Relaxed structures: PbMoF6

In PbMoF6, every Mo atom was replaced by Cr or W. Each began in the structure of PbMoF6, and the atoms and the lattice relaxed within its symmetry.

PbMoF6 (I4/m), spin-polarized, relaxed in r2SCAN (doubtful):
{"group": "I4/m", "cell": {"a": 6.109, "c": 8.803}, "sites": [["F", "4e", 0, 0, 0.2723], ["F", "8h", 0.1648, 0.7285, 0.5], ["Mo", "2b", 0, 0, 0.5], ["Pb", "2a", 0, 0, 0]]}

PbMoF6 (I4/m), spin-polarized, relaxed in PBEsol:
{"group": "I4/m", "cell": {"a": 6.093, "c": 8.784}, "sites": [["F", "4e", 0, 0, 0.2778], ["F", "8h", 0.1705, 0.7281, 0.5], ["Mo", "2b", 0, 0, 0.5], ["Pb", "2a", 0, 0, 0]]}

PbCrF6 (I4/m), spin-polarized, relaxed in PBEsol:
{"group": "I4/m", "cell": {"a": 5.821, "c": 8.501}, "sites": [["Cr", "2b", 0, 0, 0.5], ["F", "4e", 0, 0, 0.285], ["F", "8h", 0.1452, 0.7221, 0.5], ["Pb", "2a", 0, 0, 0]]}

PbWF6 (I4/m), relaxed in PBEsol:
{"group": "I4/m", "cell": {"a": 6.111, "c": 8.814}, "sites": [["F", "4e", 0, 0, 0.2782], ["F", "8h", 0.167, 0.7265, 0.5], ["Pb", "2a", 0, 0, 0], ["W", "2b", 0, 0, 0.5]]}

PbCrF6 (I4/mmm), held on the lattice of PbMoF6, spin-polarized, relaxed in r2SCAN (doubtful):
{"group": "I4/mmm", "cell": {"a": 6.087, "c": 8.831}, "sites": [["Cr", "2b", 0, 0, 0.5], ["F", "4e", 0, 0, 0.294], ["F", "8h", 0.2146, 0.2146, 0.5], ["Pb", "2a", 0, 0, 0]]}

PbCrF6 (I4/mmm), held on the lattice of PbMoF6, spin-polarized, relaxed in PBEsol:
{"group": "I4/mmm", "cell": {"a": 6.092, "c": 8.784}, "sites": [["Cr", "2b", 0, 0, 0.5], ["F", "4e", 0, 0, 0.2911], ["F", "8h", 0.2136, 0.2136, 0.5], ["Pb", "2a", 0, 0, 0]]}
